Relaxed crystal structures

ThAg2P2 (P-3m1), relaxed in r2SCAN:
{"group": "P-3m1", "cell": {"a": 4.244, "c": 6.756}, "sites": [["Th", "1a", 0, 0, 0], ["Ag", "2d", "1/3", "2/3", 0.6297], ["P", "2d", "1/3", "2/3", 0.2336]]}

Th3P2N2 (R-3m), relaxed in r2SCAN:
{"group": "R-3m", "cell": {"a": 4.091, "c": 31.369}, "sites": [["Th", "3a", 0, 0, 0], ["Th", "6c", 0, 0, 0.2129], ["N", "6c", 0, 0, 0.1378], ["P", "6c", 0, 0, 0.3861]]}

Th2PON (P3m1), relaxed in r2SCAN:
{"group": "P3m1", "cell": {"a": 4.034, "c": 6.865}, "sites": [["P", "1a", 0, 0, 0], ["Th", "1b", "1/3", "2/3", 0.286], ["Th", "1c", "2/3", "1/3", 0.7313], ["O", "1b", "1/3", "2/3", 0.6393], ["N", "1c", "2/3", "1/3", 0.3887]]}

AcThPO2 (P3m1), relaxed in r2SCAN:
{"group": "P3m1", "cell": {"a": 4.127, "c": 7.032}, "sites": [["P", "1a", 0, 0, 0], ["Ac", "1b", "1/3", "2/3", 0.2921], ["Th", "1c", "2/3", "1/3", 0.7473], ["O", "1b", "1/3", "2/3", 0.6586], ["O", "1c", "2/3", "1/3", 0.4186]]}

Th3SiPON (R3m), relaxed in r2SCAN:
{"group": "R3m", "cell": {"a": 4.097, "c": 31.474}, "sites": [["Th", "3a", 0, 0, 0], ["Th", "3a", 0, 0, 0.2151], ["Th", "3a", 0, 0, 0.7859], ["Si", "3a", 0, 0, 0.3899], ["P", "3a", 0, 0, 0.6119], ["O", "3a", 0, 0, 0.1402], ["N", "3a", 0, 0, 0.8609]]}

ThAu2P2 (P-3m1), relaxed in r2SCAN:
{"group": "P-3m1", "cell": {"a": 4.227, "c": 6.735}, "sites": [["Th", "1a", 0, 0, 0], ["Au", "2d", "1/3", "2/3", 0.6683], ["P", "2d", "1/3", "2/3", 0.249]]}

ThAu2P2 (C2/m), relaxed in r2SCAN:
{"group": "C2/m", "cell": {"a": 7.349, "b": 4.204, "c": 6.733, "beta": 95.46}, "sites": [["Th", "2a", 0, 0, 0], ["Au", "4i", 0.3029, 0, 0.6652], ["P", "4i", 0.3564, 0, 0.2503]]}

CeTh2P2N2 (R-3m), relaxed in r2SCAN:
{"group": "R-3m", "cell": {"a": 4.06, "c": 31.058}, "sites": [["Ce", "3a", 0, 0, 0], ["Th", "6c", 0, 0, 0.2138], ["N", "6c", 0, 0, 0.1374], ["P", "6c", 0, 0, 0.3842]]}

Th3P2N2 (R-3m), relaxed in r2SCAN:
{"group": "R-3m", "cell": {"a": 4.066, "c": 32.347}, "sites": [["Th", "3a", 0, 0, 0], ["Th", "6c", 0, 0, 0.1217], ["N", "6c", 0, 0, 0.1948], ["P", "6c", 0, 0, 0.3865]]}

Th3P2N2 (I213), relaxed in r2SCAN:
{"group": "I2_13", "cell": {"a": 8.151}, "sites": [["Th", "12b", 0.3455, 0, 0.25], ["N", "8a", 0.0934, 0.0934, 0.0934], ["P", "8a", 0.342, 0.342, 0.342]]}
